Relaxed structures: Cmcm Nb2B3(010) on R-3 BaSnF6(11-20)

6 cells of Nb2B3(010) on 2 of BaSnF6(11-20), with [102] along [0001]; the film is strained by +3.6% and −3.5% in the plane and +0.2% along its normal. The learned potential PET-MAD placed the film on the substrate, for up to three pairs of terminations. DFT then relaxed up to 6 Å on each side of the interface, with the rest of the substrate held and the rest of the film rigid, and the same atoms of each slab alone.

The interface (72 B, 10 Ba, 60 F, 48 Nb and 10 Sn atoms), relaxed in r2SCAN+rVV10:
200
Lattice="3.6585 6.3382 0 -6.1009 6.3382 0 0 0 51.2" pbc="T T F"
F 0.851 2.129 6.87
F -0.37 8.467 6.87
F -1.569 3.863 7.179
F -2.79 10.201 7.179
F -3.837 4.99 7.857
F 1.042 4.99 7.857
Sn 1.802 3.184 8.221
Sn 0.581 9.522 8.221
Ba -6.084 6.325 8.443
Ba -1.204 6.325 8.443
F -3.484 7.75 8.659
F 1.396 7.75 8.659
F 0.311 2.666 9.43
F -0.91 9.004 9.43
F -2.153 4.037 9.781
F -3.374 10.375 9.781
F -4.599 5.479 10.541
F 0.281 5.479 10.541
F -2.091 6.84 10.962
F 2.789 6.84 10.962
F -4.337 8.132 11.612
F 0.543 8.132 11.612
Ba -0.621 3.169 11.977
Ba -1.842 9.507 11.977
Sn -3.66 6.334 12.058
Sn 1.22 6.334 12.058
F -2.982 4.525 12.457
F 1.898 4.525 12.457
F -5.235 5.825 13.129
F -0.356 5.825 13.129
F -2.71 7.211 13.544
F 2.17 7.211 13.544
F 0.878 2.297 14.2
F -0.343 8.635 14.2
F -1.476 3.682 14.616
F -2.697 10.02 14.616
F -3.729 4.983 15.287
F 1.15 4.983 15.287
Ba 0 0 15.702
Sn -3.05 3.169 15.702
Sn 1.829 3.169 15.702
Ba -1.221 6.338 15.702
F -3.593 7.694 16.118
F 1.287 7.694 16.118
F 0.255 2.656 16.789
F -0.966 8.994 16.789
F -2.099 4.042 17.204
F -3.32 10.38 17.204
F -4.612 5.466 17.86
F 0.267 5.466 17.86
F -2.087 6.851 18.276
F 2.793 6.851 18.276
F -4.34 8.152 18.947
F 0.54 8.152 18.947
Sn -3.651 6.342 19.338
Sn 1.212 6.34 19.336
Ba -0.604 3.16 19.392
Ba -1.851 9.522 19.467
F -2.962 4.555 19.828
F 1.906 4.555 19.772
F -5.268 5.823 20.339
F -0.376 5.83 20.412
F -2.765 7.224 20.882
F 2.067 7.262 20.855
F 0.751 2.398 21.52
F -2.711 10.055 21.993
F -0.406 8.647 22.354
F 1.235 5.1 22.577
F -1.626 3.489 22.716
F -3.727 5.137 22.658
Ba -6.093 6.347 22.743
Ba -1.189 6.223 22.959
Sn 1.768 3.208 23.205
Sn -3.303 3.435 23.846
F 0.647 7.512 24.642
F -0.341 1.557 24.729
F -0.131 4.548 24.714
F -3.038 11.034 24.677
F -3.654 6.233 25.101
F -1.785 7.915 25.083
Nb -3.273 7.692 26.632
Nb -0.092 7.744 26.63
Nb -0.462 1.399 26.709
Nb -0.279 4.54 26.701
Nb -3.532 4.59 26.667
Nb -3.094 10.881 26.73
B -2.011 2.968 27.468
B 1.286 2.954 27.456
B -1.753 6.129 27.497
B 1.455 6.149 27.468
B -5.089 6.152 27.519
B -1.579 9.332 27.504
B -1.922 4.545 28.356
B 1.351 4.551 28.359
B -4.955 7.732 28.381
B -1.713 7.731 28.359
B 1.565 7.728 28.365
B -1.471 10.904 28.381
Nb -0.37 2.978 29.294
Nb 3.068 6.134 29.31
Nb -3.423 6.156 29.296
Nb -0.162 6.161 29.29
Nb -3.236 9.307 29.313
Nb 0.038 9.305 29.305
B -1.904 4.556 30.198
B 1.352 4.561 30.203
B -4.948 7.729 30.205
B -1.7 7.727 30.199
B 1.553 7.726 30.203
B -1.485 10.9 30.205
B -2.003 2.973 31.103
B 1.248 2.977 31.109
B -5.044 6.146 31.105
B -1.8 6.143 31.101
B 1.451 6.144 31.111
B -1.597 9.313 31.105
Nb -0.476 1.391 31.995
Nb -3.526 4.56 31.995
Nb -0.273 4.56 31.995
Nb -3.324 7.729 31.995
Nb -0.071 7.729 31.995
Nb -3.121 10.899 31.995
B -2.002 2.975 32.902
B 1.251 2.975 32.902
B -5.053 6.144 32.902
B -1.799 6.144 32.902
B 1.454 6.144 32.902
B -1.597 9.313 32.902
B -1.902 4.56 33.867
B 1.351 4.56 33.867
B -4.953 7.729 33.867
B -1.7 7.729 33.867
B 1.554 7.729 33.867
B -1.497 10.898 33.867
Nb -0.377 2.975 34.604
Nb -3.427 6.144 34.604
Nb -0.174 6.144 34.604
Nb 3.079 6.144 34.604
Nb -3.224 9.313 34.604
Nb 0.029 9.313 34.604
Nb -1.903 4.559 36.449
Nb 1.35 4.559 36.449
Nb -4.953 7.729 36.449
Nb -1.7 7.729 36.449
Nb 1.553 7.729 36.449
Nb -1.498 10.898 36.449
B -0.378 2.974 37.185
B -3.428 6.144 37.185
B -0.175 6.144 37.185
B 3.078 6.144 37.185
B -3.226 9.313 37.185
B 0.028 9.313 37.185
B -0.477 1.391 38.15
B -3.527 4.56 38.15
B -0.274 4.56 38.15
B -3.325 7.729 38.15
B -0.072 7.729 38.15
B -3.122 10.899 38.15
Nb -2.002 2.976 39.056
Nb 1.252 2.976 39.056
Nb -5.052 6.145 39.056
Nb -1.799 6.145 39.056
Nb 1.454 6.145 39.056
Nb -1.596 9.314 39.056
B -0.477 1.389 39.938
B -3.528 4.558 39.938
B -0.275 4.558 39.938
B -3.325 7.727 39.938
B -0.072 7.727 39.938
B -3.122 10.896 39.938
B -0.375 2.975 40.832
B -3.425 6.144 40.832
B -0.172 6.144 40.832
B 3.081 6.144 40.832
B -3.223 9.313 40.832
B 0.031 9.313 40.832
Nb -1.901 4.558 41.719
Nb 1.353 4.558 41.719
Nb -4.951 7.727 41.719
Nb -1.698 7.727 41.719
Nb 1.555 7.727 41.719
Nb -1.495 10.896 41.719
B -0.374 2.974 42.63
B -3.425 6.144 42.63
B -0.172 6.143 42.63
B 3.081 6.143 42.63
B -3.222 9.313 42.63
B 0.031 9.313 42.63
B -0.478 1.387 43.572
B -3.529 4.556 43.572
B -0.276 4.556 43.572
B -3.326 7.725 43.572
B -0.073 7.725 43.572
B -3.123 10.894 43.572
Nb -2.002 2.973 44.28
Nb 1.251 2.973 44.28
Nb -5.053 6.142 44.28
Nb -1.799 6.142 44.28
Nb 1.454 6.142 44.28
Nb -1.597 9.311 44.28

The strained slab of Cmcm Nb2B3(010) alone (72 B and 48 Nb atoms), relaxed in r2SCAN+rVV10:
120
Lattice="3.6585 6.3382 0 -6.1009 6.3382 0 0 0 30.72" pbc="T T F"
Nb -0.492 1.415 6.584
Nb -3.543 4.585 6.584
Nb -0.29 4.585 6.584
Nb -3.34 7.753 6.584
Nb -0.087 7.753 6.584
Nb -3.137 10.923 6.584
B -2.018 3 7.277
B 1.236 3 7.277
B -5.068 6.169 7.277
B -1.815 6.169 7.277
B 1.438 6.169 7.277
B -1.612 9.338 7.277
B -1.916 4.585 8.193
B 1.337 4.585 8.193
B -4.967 7.754 8.193
B -1.714 7.754 8.193
B 1.54 7.754 8.193
B -1.511 10.923 8.193
Nb -0.391 3.001 9.137
Nb -3.441 6.17 9.138
Nb -0.188 6.17 9.138
Nb 3.065 6.17 9.138
Nb -3.239 9.339 9.137
Nb 0.015 9.339 9.137
B -1.916 4.585 10.033
B 1.337 4.585 10.033
B -4.967 7.754 10.033
B -1.714 7.754 10.033
B 1.54 7.754 10.033
B -1.511 10.923 10.033
B -2.018 3 10.935
B 1.236 3 10.935
B -5.068 6.169 10.935
B -1.815 6.169 10.935
B 1.438 6.169 10.935
B -1.612 9.338 10.935
Nb -0.492 1.416 11.829
Nb -3.543 4.585 11.829
Nb -0.289 4.585 11.829
Nb -3.34 7.754 11.829
Nb -0.087 7.754 11.829
Nb -3.137 10.923 11.829
B -2.018 3 12.736
B 1.235 3 12.736
B -5.069 6.169 12.736
B -1.816 6.169 12.736
B 1.438 6.169 12.736
B -1.613 9.338 12.736
B -1.918 4.584 13.701
B 1.335 4.584 13.701
B -4.969 7.753 13.701
B -1.716 7.753 13.701
B 1.538 7.753 13.701
B -1.513 10.922 13.701
Nb -0.393 2.999 14.438
Nb -3.443 6.169 14.438
Nb -0.19 6.169 14.438
Nb 3.063 6.169 14.438
Nb -3.241 9.338 14.438
Nb 0.013 9.338 14.438
Nb -1.919 4.584 16.283
Nb 1.334 4.584 16.283
Nb -4.969 7.753 16.283
Nb -1.716 7.753 16.283
Nb 1.537 7.753 16.283
Nb -1.514 10.922 16.283
B -0.394 2.999 17.02
B -3.444 6.168 17.02
B -0.191 6.168 17.02
B 3.062 6.168 17.02
B -3.242 9.337 17.02
B 0.012 9.337 17.02
B -0.493 1.416 17.984
B -3.543 4.585 17.984
B -0.29 4.585 17.984
B -3.341 7.754 17.984
B -0.088 7.754 17.984
B -3.138 10.923 17.984
Nb -2.018 3 18.891
Nb 1.236 3 18.891
Nb -5.068 6.169 18.891
Nb -1.815 6.169 18.891
Nb 1.438 6.169 18.891
Nb -1.612 9.338 18.891
B -0.493 1.414 19.772
B -3.544 4.583 19.772
B -0.291 4.583 19.772
B -3.341 7.752 19.772
B -0.088 7.752 19.772
B -3.138 10.921 19.772
B -0.391 2.999 20.666
B -3.441 6.168 20.666
B -0.188 6.168 20.666
B 3.065 6.168 20.666
B -3.239 9.337 20.666
B 0.014 9.337 20.666
Nb -1.917 4.582 21.554
Nb 1.336 4.582 21.554
Nb -4.967 7.751 21.554
Nb -1.714 7.751 21.554
Nb 1.539 7.751 21.554
Nb -1.511 10.921 21.554
B -0.391 2.999 22.465
B -3.441 6.168 22.465
B -0.188 6.168 22.465
B 3.065 6.168 22.465
B -3.238 9.337 22.465
B 0.015 9.337 22.465
B -0.495 1.411 23.407
B -3.545 4.58 23.407
B -0.292 4.58 23.407
B -3.342 7.749 23.407
B -0.089 7.749 23.407
B -3.14 10.918 23.407
Nb -2.018 2.997 24.114
Nb 1.235 2.997 24.114
Nb -5.069 6.166 24.114
Nb -1.816 6.166 24.114
Nb 1.438 6.166 24.114
Nb -1.613 9.335 24.114
